Relaxed surfaces of NaMnF3 (Pnma)

Miller indices refer to the conventional cell with roughly a = 5.8 Å, b = 8.0 Å, c = 5.5 Å. A slab's termination, or an adsorbate's site, needn't be the most stable one. Unless it was free, the lattice is the bulk crystal's, which may come from another functional.

A (010) slab (24 F, 8 Mn and 8 Na atoms), relaxed in r2SCAN+U with the first 14 atoms held:
40
Lattice="5.5045 0 0 0 5.7548 0 0 0 29.2918" pbc="T T F"
F 3.798 1.756 12.866
F 4.459 4.633 12.866
Mn 2.752 0 13.388
Mn 0 2.877 13.388
F 1.046 1.122 13.911
F 1.707 3.999 13.911
F 3.436 0.33 15.381
Na 2.652 2.526 15.381
F 4.821 3.208 15.381
Na 0.1 5.403 15.381
F 1.046 1.122 16.852
F 1.707 3.999 16.852
Mn 2.752 0 17.374
Mn 0 2.877 17.374
F 3.344 0.339 7.467
F 4.915 3.217 7.467
Na 2.871 2.479 7.66
Na 5.389 5.356 7.66
F 1.009 1.096 8.889
F 1.745 3.973 8.889
Mn 0.014 2.874 9.403
Mn 2.739 5.752 9.403
F 3.761 1.799 9.912
F 4.497 4.676 9.912
Na 5.41 0.362 11.411
F 0.677 2.552 11.402
Na 2.847 3.24 11.411
F 2.076 5.429 11.402
F 3.81 1.742 17.94
F 4.446 4.62 17.94
F 0.696 2.566 19.351
F 2.055 5.442 19.351
Na 5.368 0.324 19.47
Na 2.888 3.202 19.468
F 3.914 1.636 20.923
F 4.341 4.513 20.923
Mn 2.662 0.012 21.318
Mn 0.089 2.89 21.318
F 1.054 1.151 21.789
F 1.696 4.028 21.791

A (001) slab (24 F, 8 Mn and 8 Na atoms), relaxed in r2SCAN+U:
40
Lattice="5.7548 0 0 0 7.9713 0 0 0 25.1678" pbc="T T F"
F 0.304 1.993 7.734
F 3.8 4.046 7.673
F 3.801 7.912 7.668
Na 2.695 1.993 8.091
Na 2.765 5.98 8.274
F 0.399 5.978 8.438
Mn 5.62 0.077 8.475
Mn 5.62 3.909 8.478
F 1.667 0.412 9.505
F 1.666 3.571 9.508
F 4.758 0.414 10.322
F 4.761 3.578 10.327
F 3.243 5.979 10.477
Na 0.374 1.993 11.18
Mn 2.886 3.991 11.173
Mn 2.886 7.966 11.171
Na 5.389 5.976 11.387
F 2.583 1.993 11.82
F 1.163 4.528 12.278
F 1.162 7.429 12.274
F 4.039 4.528 12.894
F 4.041 7.429 12.89
F 5.46 1.993 13.348
Na 2.512 5.981 13.78
Na 3.251 1.992 13.988
Mn 0.009 3.991 13.997
Mn 0.009 7.965 13.995
F 0.365 5.978 14.691
F 1.884 0.407 14.841
F 1.881 3.571 14.846
F 4.544 0.415 15.66
F 4.544 3.573 15.663
Mn 2.743 0.077 16.69
Mn 2.743 3.909 16.693
F 3.277 5.979 16.73
Na 5.642 5.977 16.894
Na 5.573 1.993 17.077
F 3.182 1.992 17.434
F 0.923 4.045 17.5
F 0.922 7.911 17.495

A (101) slab (36 F, 12 Mn and 12 Na atoms), relaxed in r2SCAN+U with the first 20 atoms held:
60
Lattice="7.9635 0 0 0 7.9713 0 0 0 25.8017" pbc="T T F"
Na 4.151 5.978 11.388
Na 0.031 5.978 11.532
F 2.802 0.522 11.683
F 2.802 3.464 11.683
F 5.869 4.508 11.723
F 5.869 7.449 11.723
Na 0.677 1.993 11.874
Na 4.521 1.993 12.018
F 6.649 1.993 12.97
F 0.442 4.508 13.234
F 0.442 7.449 13.234
F 3.144 5.978 13.426
Mn 2.433 0 13.692
Mn 6.415 0 13.692
Mn 2.433 3.986 13.692
Mn 6.415 3.986 13.692
F 1.722 1.993 13.957
F 4.425 0.522 14.15
F 4.425 3.464 14.15
F 6.181 5.978 14.414
F 6.683 3.653 7.737
F 1.844 4.355 7.708
Na 0.138 5.71 7.663
F 6.434 0.643 7.753
Na 3.416 5.946 7.786
F 1.683 7.346 7.779
Na 4.744 2.164 7.974
Na 0.293 1.979 8.062
F 2.583 1.925 8.893
F 4.278 4.386 9.156
F 4.234 7.368 9.304
F 6.933 5.998 9.498
Mn 6.225 0.018 9.698
Mn 2.291 3.881 9.685
Mn 6.28 3.992 9.737
Mn 2.236 7.962 9.69
F 5.565 2.017 10.056
F 0.271 0.544 10.161
F 0.304 3.439 10.166
F 2.038 5.918 10.35
Na 0.311 5.981 15.398
F 7.018 0.489 15.634
F 7.015 3.492 15.633
Na 4.227 5.98 15.574
F 2.078 4.519 15.695
F 2.078 7.439 15.696
Na 4.733 1.992 15.94
Na 0.728 1.991 16.059
F 2.803 1.993 17.197
F 4.584 4.252 17.163
F 4.584 7.704 17.165
F 6.984 5.978 17.405
Mn 6.61 0.022 17.609
Mn 6.61 3.963 17.607
Mn 2.557 4.062 17.659
Mn 2.557 7.895 17.661
F 6.071 1.992 17.934
F 0.612 0.408 18.023
F 0.612 3.577 18.021
F 2.568 5.978 18.333

A (100) slab (24 F, 8 Mn and 8 Na atoms), relaxed in r2SCAN+U:
40
Lattice="5.5045 0 0 0 7.9713 0 0 0 25.696" pbc="T T F"
F 3.75 3.991 7.509
F 3.668 7.719 7.878
F 0.621 5.974 8.206
Na 2.924 1.94 8.324
Mn 5.438 4.032 8.542
Na 2.806 5.758 8.557
F 5.102 1.967 8.839
Mn 5.448 7.84 8.755
F 1.731 3.604 9.483
F 1.668 0.558 9.71
F 4.395 4.629 10.22
F 4.634 7.614 10.645
Na 0.077 1.897 11.111
F 2.053 6.025 11.052
Mn 2.709 4.036 11.339
Mn 2.729 7.959 11.436
F 3.359 2.049 11.641
Na 5.434 5.86 11.823
F 0.924 3.617 12.37
F 1.091 0.594 12.652
F 3.843 4.58 13.044
F 3.676 7.602 13.326
Na 2.682 1.875 13.873
F 0.607 6.034 14.055
Mn 5.481 3.973 14.26
Mn 5.462 0.05 14.357
F 4.805 2.04 14.644
Na 2.829 5.883 14.585
F 1.882 3.628 15.051
F 1.643 0.644 15.476
F 4.42 4.544 15.986
F 4.484 7.589 16.213
Mn 2.696 3.854 16.941
F 2.349 5.953 16.857
Na 0.053 1.772 17.139
Mn 2.686 0.047 17.154
Na 0.172 5.925 17.372
F 3.373 1.989 17.49
F 0.916 3.733 17.818
F 0.998 0.005 18.187
